Relaxed structures from a DFT study of interstitial O in a stack of amorphous ZrO2 between Pt(111) electrodes

They can include metastable forms and reference structures, such as a clean host or a free molecule. Learned potentials proposed many of the starting structures, and made any amorphous part.

A periodic cell (O91Pt75Zr45), relaxed in r2SCAN:
211
Lattice="10.0476 0 0 0.3865 10.0402 0 0.5247 0.1948 28.5587" pbc="T T T"
Pt 0.108 1.176 0.03
Pt 9.786 8.5 0.025
Pt 5.531 2.558 0.082
Pt 8.251 3.196 0.051
Pt 0.845 3.825 0.076
Pt 3.586 4.529 0.095
Pt 6.28 5.231 0.07
Pt 4.366 7.165 0.058
Pt 5.18 9.879 0.066
Pt 9.012 5.812 0.191
Pt 7.066 7.857 0.251
Pt 1.298 8.086 2.236
Pt 9.023 0.029 2.308
Pt 1.676 0.699 2.259
Pt 4.324 1.412 2.267
Pt 7.09 2.091 2.338
Pt 3.187 6.084 2.346
Pt 4 8.776 2.332
Pt 9.77 2.719 2.376
Pt 2.422 3.401 2.37
Pt 5.143 4.094 2.372
Pt 7.829 4.75 2.424
Pt 0.544 5.417 2.425
Pt 5.894 6.756 2.434
Pt 6.707 9.507 2.356
Pt 8.644 7.414 2.45
Pt 3.193 0.278 4.573
Pt 5.911 0.983 4.565
Pt 8.614 1.611 4.607
Pt 1.264 2.269 4.576
Pt 3.973 2.967 4.59
Pt 6.697 3.639 4.634
Pt 9.409 4.321 4.642
Pt 4.753 5.652 4.627
Pt 2.805 7.658 4.563
Pt 5.549 8.344 4.6
Pt 8.259 9.015 4.638
Pt 0.891 9.638 4.618
Pt 2.062 4.982 4.672
Pt 7.496 6.324 4.695
Pt 10.184 7.01 4.7
Pt 2.807 1.822 6.814
Pt 5.525 2.527 6.827
Pt 4.367 7.252 6.812
Pt 5.156 9.917 6.801
Pt 7.487 0.542 6.912
Pt 10.171 1.171 6.872
Pt 8.249 3.19 6.87
Pt 0.918 3.845 6.867
Pt 3.61 4.55 6.909
Pt 6.311 5.193 6.874
Pt 1.673 6.56 6.941
Pt 7.085 7.907 6.873
Pt 2.382 9.206 6.911
Pt 9.04 5.852 6.993
Pt 9.722 8.541 7.04
Pt 4.373 1.422 9.136
Pt 9.772 2.753 9.142
Pt 5.917 6.775 9.09
Pt 3.993 8.855 9.102
Pt 7.031 2.082 9.233
Pt 2.482 3.36 9.171
Pt 5.165 4.054 9.195
Pt 7.815 4.679 9.207
Pt 0.541 5.368 9.204
Pt 3.282 6.16 9.156
Pt 6.657 9.462 9.165
Pt 8.992 0.134 9.27
Pt 1.684 0.791 9.267
Pt 8.523 7.369 9.329
Pt 1.235 8.14 9.259
O 0.979 5.125 11.185
O 3.562 6.545 11.237
O 9.265 0.43 11.322
O 0.897 7.931 11.261
O 8.139 6.952 11.401
Zr 2.905 4.546 11.723
Zr 5.757 6.443 11.732
O 3.674 10.106 11.878
Zr 9.15 4.986 12.004
Zr 1.163 1.431 12.149
Zr 2.747 8.308 12.094
Zr 7.798 1.76 12.213
O 9.785 2.862 12.159
O 7.279 9.758 12.167
O 7.487 3.83 12.331
O 4.909 4.677 12.283
Zr 9.174 8.641 12.269
O 2.709 2.709 12.578
O 5.029 8.003 12.874
Zr 5.001 0.198 13.033
O 1.317 9.686 13.03
O 5.83 2.019 13.066
O 9.754 5.955 13.537
O 6.661 6.053 13.472
O 2.388 5.022 13.629
Zr 6.106 4.014 13.941
O 2.421 7.679 13.939
O 8.331 1.26 14.018
O 9.182 8.527 14.19
O 1.13 1.706 14.392
O 3.52 0.311 14.584
Zr 2.474 3.236 14.68
Zr 1.173 6.24 14.921
Zr 5.676 7.345 14.851
O 6.286 9.467 14.899
O 4.488 3.32 15.065
Zr 1.96 9.611 15.07
O 7.837 3.861 15.165
O 0.658 4.021 15.355
Zr 9.314 2.363 15.453
O 5.621 5.442 15.684
Zr 8.273 9.318 15.817
O 7.394 7.328 15.851
O 9.897 0.293 16.001
O 1.4 7.922 16.152
O 4.309 7.957 16.218
O 2.593 5.491 16.323
Zr 4.907 10.046 16.476
Zr 7.631 5.435 16.616
O 7.713 1.167 16.832
O 9.637 5.812 16.807
O 2.627 3.035 16.864
O 2.57 0.147 17.066
Zr 4.519 4.167 17.062
O 9.802 2.625 17.438
O 4.841 1.712 17.481
Zr 1.009 4.359 17.527
O 6.493 3.901 17.552
Zr 2.761 7.411 17.643
O 8.996 8.673 17.57
O 6.212 9.157 17.796
Zr 9.673 0.442 18.105
O 4.398 5.947 18.285
O 1.482 6.178 18.503
O 7.586 6.383 18.475
Zr 2.854 1.826 18.648
Zr 6.704 1.988 18.579
Zr 9.714 7.185 18.818
O 1.127 8.683 18.777
Zr 5.713 7.683 19.043
O 4.317 3.366 19.159
O 1.745 3.51 19.215
O 1.128 0.993 19.305
O 3.767 8.238 19.253
O 8.239 0.677 19.49
O 9.667 5.15 19.706
O 7.46 3.253 19.949
O 5.868 1.174 20.233
Zr 4.247 4.995 20.323
Zr 7.716 5.093 20.272
O 5.943 6.027 20.335
O 3.376 0.788 20.37
O 8.661 7.955 20.515
Zr 2.153 9.355 20.531
O 6.064 8.596 20.895
Zr 0.981 4.125 21.047
O 2.48 5.503 20.978
Zr 7.628 9.902 21.107
O 1.052 7.644 21.251
Zr 4.48 1.787 21.76
O 2.342 2.787 21.802
O 0.723 0.292 21.944
O 4.988 3.76 21.9
O 3.358 8.642 22.104
O 8.187 5.578 22.171
O 4.434 6.361 22.202
O 9.809 3.054 22.316
Zr 9.405 7.324 22.425
O 6.139 0.808 22.67
O 10.642 5.482 22.676
Zr 2.377 6.744 22.7
Zr 5.179 8.211 22.719
O 8.196 8.96 22.982
Zr 1.239 1.685 23.143
O 3.417 1.369 23.579
Zr 5.13 5.03 23.61
Zr 9.073 4.311 23.779
O 2.993 4.979 23.84
O 0.963 7.875 23.808
O 6.957 4.112 24.06
O 5.966 6.827 24.137
O 8.859 1.364 24.22
O 5.42 9.39 24.408
O 9.091 6.213 24.533
Zr 7.104 0.249 24.617
O 3.543 7.583 24.552
O 0.917 3.325 24.822
O 1.29 0.532 25.104
O 5.797 1.881 25.248
Zr 3.92 0.917 25.498
Zr 1.83 8.421 25.486
O 4.726 4.508 25.59
O 7.453 8.398 25.633
Zr 2.589 4.428 25.687
Zr 9.803 1.803 25.934
O 8.658 3.613 25.906
Zr 5.331 7.876 25.857
Zr 6.595 3.604 26.014
Zr 8.589 6.947 26.232
O 2.067 6.288 26.417
O 8.094 0.837 26.522
O 3.1 2.506 26.466
O 3.481 9.194 26.492
O 6.85 5.794 26.594
O 10.128 8.326 26.572
O 5.79 9.867 26.673
Pt 7.978 0.712 28.534
Pt 3.328 2.107 28.493
Pt 2.176 6.609 28.474
Pt 3 9.373 28.507

A periodic cell (O91Pt75Zr45), relaxed in r2SCAN:
211
Lattice="10.0476 0 0 0.3865 10.0402 0 0.5247 0.1948 28.5587" pbc="T T T"
Pt 0.135 1.094 0.041
Pt 9.813 8.399 0.009
Pt 5.48 2.454 0.109
Pt 3.575 4.445 0.138
Pt 6.274 5.154 0.098
Pt 9.005 5.751 0.147
Pt 6.946 7.833 0.121
Pt 4.306 7.089 0.226
Pt 5.124 9.901 0.203
Pt 1.681 0.651 2.298
Pt 7.101 1.982 2.277
Pt 9.772 2.669 2.307
Pt 8.602 7.353 2.333
Pt 1.288 8.034 2.273
Pt 9.416 10.003 2.261
Pt 4.321 1.383 2.387
Pt 2.396 3.346 2.366
Pt 5.147 4.033 2.393
Pt 7.845 4.658 2.365
Pt 0.544 5.378 2.363
Pt 3.189 6.014 2.445
Pt 5.926 6.691 2.449
Pt 3.985 8.725 2.424
Pt 6.725 9.409 2.358
Pt 3.186 0.232 4.645
Pt 5.938 0.916 4.588
Pt 8.623 1.55 4.564
Pt 1.258 2.231 4.579
Pt 3.964 2.929 4.609
Pt 6.711 3.566 4.597
Pt 9.413 4.256 4.59
Pt 2.799 7.62 4.626
Pt 5.566 8.284 4.622
Pt 8.276 8.935 4.582
Pt 0.885 9.593 4.629
Pt 2.045 4.94 4.667
Pt 4.772 5.599 4.662
Pt 7.521 6.254 4.658
Pt 10.184 6.951 4.666
Pt 2.816 1.792 6.85
Pt 5.536 2.493 6.834
Pt 8.25 3.148 6.848
Pt 4.382 7.212 6.832
Pt 5.168 9.879 6.824
Pt 7.501 0.503 6.889
Pt 10.173 1.147 6.862
Pt 0.916 3.819 6.854
Pt 3.615 4.512 6.913
Pt 6.331 5.153 6.862
Pt 7.104 7.864 6.859
Pt 2.376 9.18 6.949
Pt 9.051 5.814 6.96
Pt 1.679 6.526 6.955
Pt 9.727 8.504 7.026
Pt 9.775 2.738 9.127
Pt 5.933 6.75 9.09
Pt 4.007 8.842 9.11
Pt 4.388 1.414 9.155
Pt 7.042 2.068 9.248
Pt 2.488 3.355 9.172
Pt 5.178 4.042 9.194
Pt 7.826 4.667 9.19
Pt 0.544 5.354 9.195
Pt 3.278 6.169 9.165
Pt 6.67 9.455 9.152
Pt 8.993 0.127 9.262
Pt 1.687 0.785 9.296
Pt 8.537 7.369 9.312
Pt 1.247 8.141 9.273
O 0.961 5.106 11.184
O 3.569 6.561 11.24
O 9.261 0.429 11.327
O 0.906 7.929 11.279
O 8.135 6.949 11.394
Zr 2.906 4.57 11.699
Zr 5.763 6.456 11.73
O 3.345 0.088 11.871
Zr 9.137 4.988 12.003
Zr 1.168 1.466 12.103
Zr 2.776 8.344 12.079
Zr 7.803 1.759 12.227
O 9.765 2.863 12.216
Zr 9.181 8.627 12.245
O 7.291 9.755 12.198
O 7.474 3.833 12.316
O 4.909 4.692 12.282
O 2.706 2.738 12.571
O 5.038 8.017 12.881
O 1.379 9.735 13.002
Zr 5.016 0.211 13.051
O 5.841 2.031 13.082
O 9.744 5.974 13.527
O 6.666 6.066 13.473
O 2.379 5.062 13.608
Zr 6.098 4.029 13.931
O 2.442 7.716 13.934
O 8.32 1.236 14.05
O 9.277 8.536 14.176
O 1.139 1.733 14.401
O 3.54 0.292 14.608
Zr 2.461 3.277 14.659
Zr 1.174 6.287 14.884
Zr 5.682 7.367 14.853
O 6.301 9.491 14.933
O 4.47 3.359 15.05
Zr 1.973 9.655 15.044
O 7.84 3.892 15.146
O 0.65 4.066 15.346
Zr 9.309 2.394 15.441
O 5.608 5.475 15.683
Zr 8.313 9.374 15.745
O 7.411 7.36 15.826
O 9.918 0.332 16.004
O 1.411 7.959 16.141
O 2.581 5.529 16.312
O 4.38 7.952 16.308
Zr 4.939 10.044 16.527
Zr 7.613 5.46 16.603
O 7.714 1.216 16.804
O 2.618 3.066 16.846
O 9.618 5.849 16.822
Zr 4.498 4.199 17.05
O 2.593 0.171 17.078
O 9.802 2.667 17.428
O 4.849 1.745 17.468
O 6.469 3.915 17.491
Zr 1.003 4.388 17.507
O 8.963 8.717 17.527
Zr 2.738 7.421 17.631
O 6.173 9.225 17.973
Zr 9.658 0.472 18.085
O 4.35 5.936 18.317
O 1.453 6.2 18.498
O 7.55 6.379 18.466
Zr 2.84 1.848 18.603
Zr 6.7 2.095 18.571
Zr 9.675 7.194 18.733
O 1.067 8.703 18.784
O 4.329 3.362 19.149
Zr 5.626 7.644 19.054
O 1.763 3.552 19.204
O 1.121 1.019 19.294
O 3.694 8.245 19.258
O 8.19 0.741 19.414
O 9.678 5.187 19.741
O 7.441 3.43 19.906
O 3.402 0.792 20.297
O 5.898 1.334 20.314
O 5.914 5.986 20.337
Zr 4.266 4.937 20.37
Zr 7.755 5.24 20.373
O 8.615 7.825 20.486
Zr 2.168 9.371 20.498
O 6.007 8.462 20.923
Zr 7.526 9.827 20.902
Zr 1.017 4.195 21.017
O 2.515 5.569 20.994
O 1.056 7.763 21.331
Zr 4.414 1.73 21.737
O 2.426 2.828 21.811
O 0.901 0.35 21.981
O 5.018 3.697 21.953
O 3.415 8.667 22.058
O 9.894 3.091 22.258
O 4.493 6.365 22.297
O 8.13 5.735 22.358
Zr 9.401 7.54 22.476
O 8.676 9.595 22.494
O 10.582 5.569 22.64
O 5.846 0.34 22.667
Zr 2.384 6.8 22.71
Zr 5.146 8.299 22.889
Zr 1.26 1.76 23.162
O 3.417 1.336 23.628
Zr 5.122 4.959 23.63
Zr 9.085 4.338 23.71
O 2.968 5.054 23.926
O 0.946 7.817 23.904
O 8.834 1.661 24.212
O 7.013 4.057 24.188
Zr 7.332 0.183 24.346
O 5.895 6.726 24.349
O 3.513 7.769 24.418
O 8.262 8.202 24.391
O 5.604 9.231 24.798
O 0.912 3.273 24.898
O 1.215 0.448 25.1
O 9.391 5.657 25.119
O 5.906 1.689 25.332
Zr 4.061 0.87 25.436
Zr 1.84 8.468 25.532
O 4.683 4.38 25.588
Zr 2.566 4.379 25.759
Zr 9.798 1.698 25.997
Zr 8.44 7.082 26.044
Zr 5.007 7.51 25.996
Zr 6.556 3.55 26.109
O 8.21 0.443 26.36
O 3.146 2.404 26.444
O 8.565 3.307 26.49
O 2.61 6.443 26.454
O 3.648 9.207 26.534
O 6.842 5.622 26.628
O 10.16 8.132 26.59
O 6.813 8.246 26.758
Pt 7.971 0.591 28.435
Pt 3.304 2.051 28.49
Pt 1.373 3.983 28.535
Pt 2.208 6.554 28.514
Pt 8.756 3.304 28.553
Pt 3.029 9.356 28.553
